Relaxed crystal structures

MgHfMn2 (P4/mmm), relaxed in r2SCAN:
{"group": "P4/mmm", "cell": {"a": 4.843, "c": 3.082}, "sites": [["Mg", "1a", 0, 0, 0], ["Hf", "1c", 0.5, 0.5, 0], ["Mn", "2e", 0, 0.5, 0.5]]}

MgHfMn2 (I4/mmm), relaxed in r2SCAN:
{"group": "I4/mmm", "cell": {"a": 4.792, "c": 6.206}, "sites": [["Mg", "2a", 0, 0, 0], ["Hf", "2b", 0, 0, 0.5], ["Mn", "4d", 0, 0.5, 0.25]]}

MgHfMn2 (Cm), relaxed in r2SCAN:
{"group": "Cm", "cell": {"a": 8.856, "b": 5.311, "c": 15.445, "beta": 101}, "sites": [["Mg", "2a", 0, 0, 0], ["Mg", "2a", 0.0589, 0, 0.1837], ["Mg", "2a", 0.1198, 0, 0.3663], ["Mg", "2a", 0.3608, 0, 0.0955], ["Mg", "2a", 0.698, 0, 0.0947], ["Hf", "2a", 0.1777, 0, 0.5494], ["Hf", "2a", 0.2314, 0, 0.743], ["Hf", "2a", 0.4832, 0, 0.46], ["Hf", "2a", 0.8162, 0, 0.4587], ["Hf", "2a", 0.9151, 0, 0.8052], ["Mn", "2a", 0.469, 0, 0.9116], ["Mn", "2a", 0.5781, 0, 0.7729], ["Mn", "2a", 0.5926, 0, 0.2853], ["Mn", "2a", 0.711, 0, 0.6325], ["Mn", "4b", 0.223, 0.2487, 0.9147], ["Mn", "4b", 0.34, 0.2498, 0.2772], ["Mn", "4b", 0.4556, 0.2491, 0.6334]]}

MgHfMn2 (Cm), relaxed in r2SCAN:
{"group": "Cm", "cell": {"a": 8.833, "b": 5.211, "c": 24.978, "beta": 92.54}, "sites": [["Mg", "2a", 0, 0, 0], ["Mg", "2a", 0.0046, 0, 0.8842], ["Mg", "2a", 0.0263, 0, 0.7666], ["Mg", "2a", 0.3357, 0, 0.9669], ["Mg", "2a", 0.344, 0, 0.8437], ["Mg", "2a", 0.5938, 0, 0.0689], ["Mg", "2a", 0.6706, 0, 0.9248], ["Mg", "2a", 0.6927, 0, 0.7735], ["Hf", "2a", 0.0059, 0, 0.5628], ["Hf", "2a", 0.2887, 0, 0.2764], ["Hf", "2a", 0.3039, 0, 0.397], ["Hf", "2a", 0.3313, 0, 0.6056], ["Hf", "2a", 0.3495, 0, 0.7211], ["Hf", "2a", 0.9348, 0, 0.1163], ["Hf", "2a", 0.9637, 0, 0.2331], ["Hf", "2a", 0.9907, 0, 0.4423], ["Mn", "2a", 0.263, 0, 0.0815], ["Mn", "2a", 0.442, 0, 0.1728], ["Mn", "2a", 0.4862, 0, 0.5024], ["Mn", "2a", 0.6271, 0, 0.2546], ["Mn", "2a", 0.6473, 0, 0.4197], ["Mn", "2a", 0.6689, 0, 0.5849], ["Mn", "2a", 0.8091, 0, 0.3372], ["Mn", "2a", 0.8544, 0, 0.6675], ["Mn", "4b", 0.0504, 0.2459, 0.3369], ["Mn", "4b", 0.0966, 0.247, 0.6675], ["Mn", "4b", 0.1981, 0.2487, 0.171], ["Mn", "4b", 0.2443, 0.2461, 0.5025]]}

MgHfMn2 (P1), relaxed in r2SCAN:
{"group": "P1", "cell": {"a": 5.107, "b": 5.121, "c": 62.196, "alpha": 89.79, "beta": 89.87, "gamma": 60.24}, "sites": [["Mg", "1a", 0, 0, 0], ["Mg", "1a", 0.0001, 0.0022, 0.0486], ["Mg", "1a", 0.0001, 0.0056, 0.097], ["Mg", "1a", 0.0001, 0.0093, 0.145], ["Mg", "1a", 0.0006, 0.0173, 0.1928], ["Mg", "1a", 0.0015, 0.9998, 0.9518], ["Mg", "1a", 0.0047, 0.0026, 0.904], ["Mg", "1a", 0.331, 0.3486, 0.2099], ["Mg", "1a", 0.3333, 0.334, 0.0159], ["Mg", "1a", 0.3333, 0.3364, 0.0652], ["Mg", "1a", 0.3334, 0.3448, 0.1624], ["Mg", "1a", 0.334, 0.333, 0.9664], ["Mg", "1a", 0.3335, 0.3401, 0.1142], ["Mg", "1a", 0.3386, 0.3378, 0.9163], ["Mg", "1a", 0.6665, 0.6678, 0.0323], ["Mg", "1a", 0.6657, 0.6821, 0.1876], ["Mg", "1a", 0.6667, 0.6661, 0.9826], ["Mg", "1a", 0.6666, 0.6708, 0.0822], ["Mg", "1a", 0.6667, 0.6748, 0.133], ["Mg", "1a", 0.6695, 0.6679, 0.9324], ["Hf", "1a", 0.3141, 0.3362, 0.342], ["Hf", "1a", 0.3172, 0.3387, 0.2578], ["Hf", "1a", 0.3229, 0.325, 0.3915], ["Hf", "1a", 0.3274, 0.3171, 0.7438], ["Hf", "1a", 0.3273, 0.3237, 0.6593], ["Hf", "1a", 0.3276, 0.315, 0.6098], ["Hf", "1a", 0.3291, 0.3146, 0.7935], ["Hf", "1a", 0.3292, 0.3203, 0.5254], ["Hf", "1a", 0.3298, 0.3235, 0.4759], ["Hf", "1a", 0.6593, 0.6525, 0.8775], ["Hf", "1a", 0.9821, 0.0034, 0.3244], ["Hf", "1a", 0.982, 0.0042, 0.275], ["Hf", "1a", 0.9822, 0.9755, 0.8575], ["Hf", "1a", 0.9887, 0.9909, 0.4089], ["Hf", "1a", 0.9926, 0.98, 0.81], ["Hf", "1a", 0.9932, 0.9827, 0.5924], ["Hf", "1a", 0.9934, 0.9863, 0.7262], ["Hf", "1a", 0.9925, 0.9898, 0.6768], ["Hf", "1a", 0.9949, 0.9851, 0.5429], ["Hf", "1a", 0.9973, 0.9894, 0.4584], ["Mn", "1a", 0.0254, 0.4827, 0.2997], ["Mn", "1a", 0.2837, 0.8413, 0.6346], ["Mn", "1a", 0.2855, 0.8355, 0.7684], ["Mn", "1a", 0.2861, 0.8449, 0.5007], ["Mn", "1a", 0.313, 0.306, 0.8715], ["Mn", "1a", 0.3282, 0.8437, 0.3662], ["Mn", "1a", 0.3291, 0.8507, 0.2336], ["Mn", "1a", 0.4711, 0.0275, 0.5676], ["Mn", "1a", 0.4706, 0.0341, 0.4337], ["Mn", "1a", 0.4707, 0.4674, 0.7015], ["Mn", "1a", 0.4748, 0.4657, 0.8358], ["Mn", "1a", 0.4794, 0.5074, 0.5677], ["Mn", "1a", 0.4794, 0.9684, 0.8362], ["Mn", "1a", 0.4791, 0.9795, 0.7015], ["Mn", "1a", 0.4796, 0.5133, 0.4331], ["Mn", "1a", 0.5043, 0.996, 0.2998], ["Mn", "1a", 0.5052, 0.4922, 0.2998], ["Mn", "1a", 0.652, 0.6682, 0.3332], ["Mn", "1a", 0.6553, 0.6474, 0.802], ["Mn", "1a", 0.6559, 0.6619, 0.4002], ["Mn", "1a", 0.6559, 0.6741, 0.2664], ["Mn", "1a", 0.6581, 0.6535, 0.6011], ["Mn", "1a", 0.6577, 0.6544, 0.668], ["Mn", "1a", 0.6587, 0.6517, 0.735], ["Mn", "1a", 0.6594, 0.6553, 0.5341], ["Mn", "1a", 0.6593, 0.6586, 0.4672], ["Mn", "1a", 0.8043, 0.828, 0.7685], ["Mn", "1a", 0.8045, 0.8328, 0.6352], ["Mn", "1a", 0.8049, 0.3239, 0.7685], ["Mn", "1a", 0.805, 0.3288, 0.634], ["Mn", "1a", 0.8062, 0.8365, 0.5006], ["Mn", "1a", 0.8072, 0.3326, 0.5006], ["Mn", "1a", 0.8307, 0.3494, 0.233], ["Mn", "1a", 0.8316, 0.3398, 0.3673], ["Mn", "1a", 0.8335, 0.8537, 0.2327], ["Mn", "1a", 0.8405, 0.8519, 0.3667], ["Mn", "1a", 0.9781, 0.4707, 0.8355], ["Mn", "1a", 0.9827, 0.4762, 0.7015], ["Mn", "1a", 0.9833, 0.5065, 0.5676], ["Mn", "1a", 0.9833, 0.5132, 0.4342]]}

MgHfMn2 (P3), relaxed in r2SCAN:
{"group": "P3", "cell": {"a": 5.222, "c": 52.978}, "sites": [["Mn", "3d", 0.8305, 0.171, 0], ["Mn", "3d", 0.1709, 0.829, 0.0764], ["Mn", "3d", 0.8293, 0.1707, 0.1541], ["Mn", "3d", 0.1708, 0.8292, 0.2318], ["Mn", "3d", 0.8293, 0.1707, 0.3094], ["Mn", "3d", 0.1708, 0.8293, 0.3871], ["Mn", "3d", 0.8292, 0.1708, 0.4648], ["Mn", "3d", 0.171, 0.829, 0.5424], ["Mn", "3d", 0.8341, 0.165, 0.6197], ["Mn", "1a", 0, 0, 0.038], ["Mn", "1a", 0, 0, 0.1152], ["Mn", "1a", 0, 0, 0.1929], ["Mn", "1a", 0, 0, 0.2706], ["Mn", "1a", 0, 0, 0.3483], ["Mn", "1a", 0, 0, 0.4259], ["Mn", "1a", 0, 0, 0.5036], ["Mn", "1a", 0, 0, 0.5809], ["Mn", "1a", 0, 0, 0.6612], ["Hf", "1b", "1/3", "2/3", 0.0269], ["Hf", "1b", "1/3", "2/3", 0.1258], ["Hf", "1b", "1/3", "2/3", 0.1824], ["Hf", "1b", "1/3", "2/3", 0.2812], ["Hf", "1b", "1/3", "2/3", 0.3377], ["Hf", "1b", "1/3", "2/3", 0.4365], ["Hf", "1b", "1/3", "2/3", 0.493], ["Hf", "1b", "1/3", "2/3", 0.592], ["Hf", "1b", "1/3", "2/3", 0.6491], ["Hf", "1c", "2/3", "1/3", 0.0486], ["Hf", "1c", "2/3", "1/3", 0.1048], ["Hf", "1c", "2/3", "1/3", 0.2035], ["Hf", "1c", "2/3", "1/3", 0.26], ["Hf", "1c", "2/3", "1/3", 0.3588], ["Hf", "1c", "2/3", "1/3", 0.4154], ["Hf", "1c", "2/3", "1/3", 0.5143], ["Hf", "1c", "2/3", "1/3", 0.5712], ["Hf", "1c", "2/3", "1/3", 0.6616], ["Mg", "3d", 0.3207, 0.986, 0.7069], ["Mg", "1a", 0, 0, 0.7571], ["Mg", "1b", "1/3", "2/3", 0.757], ["Mg", "1c", "2/3", "1/3", 0.7559], ["Mg", "3d", 0.3343, 0.0011, 0.8063], ["Mg", "1a", 0, 0, 0.8558], ["Mg", "1b", "1/3", "2/3", 0.8561], ["Mg", "1c", "2/3", "1/3", 0.8554], ["Mg", "3d", 0.3321, 0.9951, 0.9055], ["Mg", "1a", 0, 0, 0.9541], ["Mg", "1b", "1/3", "2/3", 0.9697], ["Mg", "1c", "2/3", "1/3", 0.9525]]}

MgHfMn2 (P1), relaxed in r2SCAN:
{"group": "P1", "cell": {"a": 5.111, "b": 5.119, "c": 55.882, "alpha": 87.92, "beta": 87.77, "gamma": 60.76}, "sites": [["Mg", "1a", 0, 0, 0], ["Mg", "1a", 0.0203, 0.019, 0.9465], ["Mg", "1a", 0.2428, 0.2773, 0.2002], ["Mg", "1a", 0.2717, 0.2837, 0.1443], ["Mg", "1a", 0.297, 0.3017, 0.0892], ["Mg", "1a", 0.321, 0.3196, 0.0346], ["Mg", "1a", 0.3408, 0.3403, 0.9807], ["Mg", "1a", 0.3702, 0.3467, 0.9278], ["Mg", "1a", 0.5605, 0.6073, 0.2317], ["Mg", "1a", 0.589, 0.6096, 0.1783], ["Mg", "1a", 0.6142, 0.6236, 0.1244], ["Mg", "1a", 0.639, 0.6412, 0.0696], ["Mg", "1a", 0.6617, 0.6614, 0.0135], ["Mg", "1a", 0.6839, 0.6819, 0.9527], ["Mg", "1a", 0.8992, 0.9502, 0.2189], ["Mg", "1a", 0.9298, 0.9458, 0.1629], ["Mg", "1a", 0.9549, 0.9626, 0.108], ["Mg", "1a", 0.9794, 0.9797, 0.0538], ["Hf", "1a", 0.2133, 0.2242, 0.2607], ["Hf", "1a", 0.3803, 0.364, 0.8744], ["Hf", "1a", 0.4035, 0.4071, 0.7805], ["Hf", "1a", 0.4192, 0.421, 0.7267], ["Hf", "1a", 0.4479, 0.4442, 0.6325], ["Hf", "1a", 0.4644, 0.4572, 0.5786], ["Hf", "1a", 0.4935, 0.4804, 0.4844], ["Hf", "1a", 0.5011, 0.4994, 0.4301], ["Hf", "1a", 0.5362, 0.5004, 0.3366], ["Hf", "1a", 0.5667, 0.4998, 0.2831], ["Hf", "1a", 0.6917, 0.7146, 0.8551], ["Hf", "1a", 0.7158, 0.7206, 0.8008], ["Hf", "1a", 0.7443, 0.7447, 0.7065], ["Hf", "1a", 0.7606, 0.758, 0.6527], ["Hf", "1a", 0.7891, 0.7812, 0.5585], ["Hf", "1a", 0.8061, 0.7939, 0.5046], ["Hf", "1a", 0.853, 0.8113, 0.4103], ["Hf", "1a", 0.8646, 0.832, 0.3547], ["Mn", "1a", 0.0402, 0.0454, 0.8638], ["Mn", "1a", 0.0502, 0.5125, 0.3077], ["Mn", "1a", 0.0525, 0.0051, 0.3071], ["Mn", "1a", 0.0591, 0.0648, 0.7906], ["Mn", "1a", 0.0819, 0.0829, 0.7166], ["Mn", "1a", 0.1043, 0.101, 0.6426], ["Mn", "1a", 0.1267, 0.1191, 0.5686], ["Mn", "1a", 0.1488, 0.1375, 0.4946], ["Mn", "1a", 0.1719, 0.1552, 0.4211], ["Mn", "1a", 0.1884, 0.1761, 0.3456], ["Mn", "1a", 0.2152, 0.715, 0.8274], ["Mn", "1a", 0.2226, 0.2289, 0.8272], ["Mn", "1a", 0.2606, 0.7512, 0.6796], ["Mn", "1a", 0.2651, 0.264, 0.6796], ["Mn", "1a", 0.3056, 0.7872, 0.5315], ["Mn", "1a", 0.3101, 0.3001, 0.5316], ["Mn", "1a", 0.359, 0.317, 0.3831], ["Mn", "1a", 0.3611, 0.865, 0.9023], ["Mn", "1a", 0.3653, 0.8142, 0.3831], ["Mn", "1a", 0.4117, 0.906, 0.7536], ["Mn", "1a", 0.4566, 0.9425, 0.6056], ["Mn", "1a", 0.5017, 0.9793, 0.4577], ["Mn", "1a", 0.5432, 0.0035, 0.3076], ["Mn", "1a", 0.7077, 0.2252, 0.8278], ["Mn", "1a", 0.7519, 0.2597, 0.6796], ["Mn", "1a", 0.7966, 0.2959, 0.5315], ["Mn", "1a", 0.8441, 0.3243, 0.383], ["Mn", "1a", 0.8586, 0.382, 0.9021], ["Mn", "1a", 0.8782, 0.8559, 0.2683], ["Mn", "1a", 0.8827, 0.8506, 0.9009], ["Mn", "1a", 0.8985, 0.9018, 0.7536], ["Mn", "1a", 0.903, 0.4149, 0.7536], ["Mn", "1a", 0.9434, 0.9382, 0.6056], ["Mn", "1a", 0.9479, 0.451, 0.6056], ["Mn", "1a", 0.9874, 0.9718, 0.4579], ["Mn", "1a", 0.9903, 0.486, 0.4575]]}

HfMn2 (R-3m), relaxed in r2SCAN:
{"group": "R-3m", "cell": {"a": 5.188, "c": 12.031}, "sites": [["Hf", "6c", 0, 0, 0.3744], ["Mn", "3a", 0, 0, 0], ["Mn", "9d", 0.5, 0, 0.5]]}

HfMn (C2/m), relaxed in r2SCAN:
{"group": "C2/m", "cell": {"a": 8.793, "b": 5.252, "c": 15.454, "beta": 101.61}, "sites": [["Hf", "4i", 0.1034, 0, 0.8176], ["Hf", "4i", 0.2298, 0, 0.1812], ["Hf", "4i", 0.3421, 0, 0.5304], ["Hf", "4i", 0.406, 0, 0.7254], ["Hf", "4i", 0.4676, 0, 0.9076], ["Mn", "2a", 0, 0, 0], ["Mn", "2c", 0, 0, 0.5], ["Mn", "4e", 0.25, 0.25, 0], ["Mn", "4i", 0.1293, 0, 0.3593], ["Mn", "8j", 0.1243, 0.2493, 0.6388]]}

MgHfMn2 (Pmc21), relaxed in r2SCAN:
{"group": "Pmc2_1", "cell": {"a": 5.132, "b": 31.462, "c": 5.229}, "sites": [["Mg", "2a", 0, 0.0249, -0.0022], ["Mg", "2a", 0, 0.0829, 0.5], ["Mg", "2a", 0, 0.1311, 0.9976], ["Mg", "2b", 0.5, 0.0263, 0.6554], ["Mg", "2b", 0.5, 0.0741, 0.1595], ["Mg", "2b", 0.5, 0.1355, 0.7087], ["Hf", "2a", 0, 0.1881, 0.4685], ["Hf", "2a", 0, 0.3554, 0.9335], ["Hf", "2a", 0, 0.4158, 0.4332], ["Hf", "2b", 0.5, 0.2449, 0.4495], ["Hf", "2b", 0.5, 0.3009, 0.9363], ["Hf", "2b", 0.5, 0.4718, 0.4327], ["Mn", "2a", 0, 0.2702, 0.1733], ["Mn", "2a", 0, 0.2701, 0.6771], ["Mn", "2a", 0, 0.5, 0.1826], ["Mn", "2b", 0.5, 0.1611, 0.2298], ["Mn", "2b", 0.5, 0.3859, 0.1823], ["Mn", "2b", 0.5, 0.3857, 0.6821], ["Mn", "4c", 0.2436, 0.3296, 0.4317], ["Mn", "4c", 0.2451, 0.4415, 0.9326], ["Mn", "4c", 0.2585, 0.2135, 0.9435]]}
